Relaxed crystal structures

Sr2Cu9Al (Cmmm), relaxed in r2SCAN:
{"group": "Cmmm", "cell": {"a": 5.318, "b": 9.029, "c": 8.015}, "sites": [["Sr", "4k", 0, 0, 0.2421], ["Cu", "2b", 0.5, 0, 0], ["Cu", "4e", 0.25, 0.25, 0], ["Cu", "4f", 0.25, 0.25, 0.5], ["Cu", "8n", 0, 0.3351, 0.248], ["Al", "2c", 0.5, 0, 0.5]]}

LiTmCu4 (F-43m), relaxed in r2SCAN:
{"group": "F-43m", "cell": {"a": 7.026}, "sites": [["Li", "4a", 0, 0, 0], ["Tm", "4c", 0.25, 0.25, 0.25], ["Cu", "16e", 0.6262, 0.6262, 0.6262]]}
